Relaxed structures: P21/c La2SiO5(100) on Fm-3m MgS(100)

1 cell of La2SiO5(100) on 4 of MgS(100), with [010] along [011]; the film is strained by +4.5% and −2.3% in the plane and −1.0% along its normal. The learned potential PET-MAD placed the film on the substrate, for up to three pairs of terminations. DFT then relaxed up to 6 Å on each side of the interface, with the rest of the substrate held and the rest of the film rigid, and the same atoms of each slab alone.

The interface (24 La, 28 Mg, 60 O, 28 S and 12 Si atoms), relaxed in r2SCAN+rVV10:
152
Lattice="7.3259 0 0 0 7.3259 0 0 0 56" pbc="T T F"
S 1.83 1.828 6.83
S 5.493 1.828 6.83
S 1.83 5.491 6.83
S 5.493 5.491 6.83
Mg 3.66 3.662 7.013
Mg 7.323 3.662 7.013
Mg 3.66 7.325 7.013
Mg 7.323 7.325 7.013
Mg 1.831 1.831 9.441
Mg 5.494 1.831 9.441
Mg 1.831 5.494 9.441
Mg 5.494 5.494 9.441
S -0.001 3.66 9.521
S 3.662 3.66 9.521
S -0.001 7.323 9.521
S 3.662 7.323 9.521
Mg 0 0 12.085
Mg 3.663 0 12.085
S 1.831 1.831 12.085
S 5.494 1.831 12.085
Mg 0 3.663 12.085
Mg 3.663 3.663 12.085
S 1.831 5.494 12.085
S 5.494 5.494 12.085
S 0 0 14.675
S 3.663 0 14.675
Mg 1.831 1.831 14.675
Mg 5.494 1.831 14.675
S 0 3.663 14.675
S 3.663 3.663 14.675
Mg 1.831 5.494 14.675
Mg 5.494 5.494 14.675
Mg 0 0 17.265
Mg 3.663 0 17.265
S 1.831 1.831 17.265
S 5.494 1.831 17.265
Mg 0 3.663 17.265
Mg 3.663 3.663 17.265
S 1.831 5.494 17.265
S 5.494 5.494 17.265
S 7.312 0.002 19.773
S 0.015 3.665 19.77
Mg 1.895 1.799 19.888
Mg 5.439 1.863 19.915
S 3.634 3.661 19.935
Mg 1.887 5.525 19.915
Mg 5.43 5.461 19.887
S 3.69 7.324 19.941
Mg 0.11 3.634 22.136
Mg 7.211 7.296 22.143
S 1.807 1.776 22.521
S 5.517 5.434 22.512
S 5.622 1.903 22.622
S 1.701 5.563 22.631
Mg 3.78 0.046 22.911
Mg 3.555 3.708 22.928
O 3.687 0.254 24.914
O 3.661 3.921 24.928
La 1.077 0.324 25.313
La 6.289 4 25.316
O 1.267 2.733 25.619
O 6.099 6.415 25.575
Si 4.992 0.255 25.89
Si 2.361 3.917 25.91
O 5.93 1.627 25.96
O 1.408 5.278 25.968
O 4.494 0.125 27.472
O 2.864 3.812 27.492
O 1 0.391 27.584
O 6.359 4.081 27.582
La 6.419 1.72 28.382
La 0.939 5.389 28.402
La 2.806 1.439 28.698
La 4.562 5.101 28.717
O 0.873 2.966 29.549
O 4.629 2.734 29.566
O 2.735 6.407 29.588
O 6.472 6.674 29.574
O 2.381 1.585 31.122
Si 1.251 2.788 31.14
O 5.054 5.191 31.134
Si 6.088 6.477 31.162
O 5.177 0.387 31.736
O 2.047 4.103 31.7
La 4.402 2.922 31.949
La 2.928 6.6 31.958
O 7.303 2.497 32.079
O 0.053 6.317 32.113
O 3.694 1.276 33.746
O 3.623 4.784 33.715
La 6.596 0.854 33.878
La 0.751 4.5 33.87
O 5.826 3.387 34.091
O 1.626 6.994 34.129
Si 2.423 0.984 34.688
O 1.295 2.189 34.707
Si 4.914 4.622 34.665
O 5.948 5.908 34.693
O 4.544 4.404 36.249
O 2.803 0.809 36.273
O 6.42 1.008 36.275
O 0.921 4.672 36.256
La 6.41 5.999 37.144
La 0.918 2.339 37.166
La 4.591 2.004 37.392
La 2.756 5.662 37.37
O 2.755 3.335 38.28
O 6.458 3.6 38.285
O 4.579 7.002 38.258
O 0.874 7.197 38.261
O 5.054 2.096 39.841
O 2.381 5.817 39.829
Si 1.251 7.02 39.847
Si 6.088 3.382 39.869
O 2.047 1.009 40.407
O 5.177 4.618 40.443
La 2.928 3.505 40.665
La 4.402 7.153 40.656
O 0.053 3.222 40.82
O 7.303 6.728 40.786
O 3.623 1.689 42.422
O 3.694 5.508 42.453
La 0.751 1.405 42.577
La 6.596 5.085 42.585
O 5.826 0.292 42.798
O 1.626 3.9 42.836
Si 4.914 1.528 43.372
O 5.948 2.813 43.4
Si 2.423 5.215 43.395
O 1.295 6.42 43.414
O 4.508 1.332 44.941
O 0.931 1.579 44.957
O 2.824 5.042 44.966
O 6.385 5.253 44.977
La 6.478 2.908 45.84
La 0.834 6.569 45.857
La 2.75 2.604 46.109
La 4.572 6.277 46.129
O 1.016 4.195 46.945
O 2.678 0.23 46.979
O 6.308 0.557 46.965
O 4.641 3.869 46.978
Si 6.031 0.347 48.609
O 2.285 2.666 48.604
Si 1.291 4.006 48.592
O 5.048 6.323 48.604
O 2.291 5.185 49.14
O 0.179 0.179 49.239
La 2.516 0.263 49.209
O 5.021 1.509 49.174
O 7.141 3.835 49.218
La 4.804 3.914 49.205

The strained slab of P21/c La2SiO5(100) alone (24 La, 60 O and 12 Si atoms), relaxed in r2SCAN+rVV10:
96
Lattice="7.3259 0 0 0 7.3259 0 0 0 38.4" pbc="T T F"
O 3.493 0.478 7.196
O 3.86 4.145 7.212
La 1.158 0.407 7.272
O 1.378 2.808 7.308
La 6.196 4.078 7.276
O 5.982 6.479 7.276
Si 4.964 0.315 7.841
O 5.958 1.665 7.838
O 1.388 5.326 7.841
Si 2.389 3.984 7.858
O 4.688 0.112 9.485
O 0.992 0.427 9.501
O 2.668 3.799 9.504
O 6.365 4.113 9.503
La 6.432 1.719 10.325
La 0.922 5.39 10.344
La 2.831 1.428 10.613
La 4.532 5.089 10.631
O 4.618 2.742 11.477
O 0.858 2.953 11.492
O 2.742 6.414 11.5
O 6.489 6.663 11.518
O 2.382 1.574 13.054
Si 1.251 2.777 13.072
O 5.055 5.179 13.066
Si 6.088 6.465 13.094
O 2.047 4.091 13.632
O 5.178 0.375 13.668
La 4.402 2.91 13.881
La 2.929 6.588 13.89
O 7.304 2.485 14.011
O 0.053 6.305 14.045
O 3.623 4.772 15.647
O 3.694 1.265 15.678
La 6.597 0.842 15.81
La 0.751 4.488 15.802
O 5.826 3.376 16.023
O 1.627 6.983 16.061
Si 2.424 0.972 16.62
O 1.295 2.178 16.639
Si 4.915 4.61 16.597
O 5.948 5.896 16.625
O 2.803 0.797 18.205
O 6.421 0.996 18.207
O 4.544 4.393 18.181
O 0.922 4.66 18.188
La 0.918 2.327 19.098
La 6.411 5.987 19.076
La 4.591 1.993 19.324
La 2.756 5.65 19.302
O 2.755 3.323 20.212
O 6.458 3.589 20.218
O 4.579 6.99 20.19
O 0.874 7.185 20.193
O 5.055 2.084 21.773
Si 6.088 3.37 21.801
O 2.382 5.805 21.761
Si 1.251 7.008 21.779
O 2.047 0.997 22.34
O 5.178 4.606 22.375
La 2.929 3.494 22.597
La 4.402 7.141 22.588
O 7.304 6.716 22.718
O 0.053 3.21 22.752
O 3.623 1.677 24.354
O 3.694 5.496 24.385
La 0.751 1.394 24.509
La 6.597 5.073 24.517
O 5.826 0.281 24.73
O 1.627 3.888 24.768
Si 4.915 1.516 25.304
O 5.948 2.801 25.332
Si 2.424 5.203 25.327
O 1.295 6.409 25.346
O 4.509 1.32 26.873
O 0.932 1.567 26.889
O 2.824 5.03 26.898
O 6.386 5.241 26.909
La 6.479 2.896 27.772
La 0.834 6.557 27.789
La 2.751 2.592 28.041
La 4.572 6.266 28.061
O 2.678 0.219 28.912
O 6.308 0.545 28.897
O 4.642 3.857 28.911
O 1.017 4.184 28.877
Si 6.032 0.336 30.541
O 2.286 2.654 30.536
Si 1.291 3.995 30.524
O 5.049 6.311 30.536
La 2.517 0.251 31.141
O 5.021 1.497 31.106
La 4.804 3.902 31.137
O 2.291 5.174 31.072
O 0.179 0.167 31.171
O 7.142 3.823 31.151
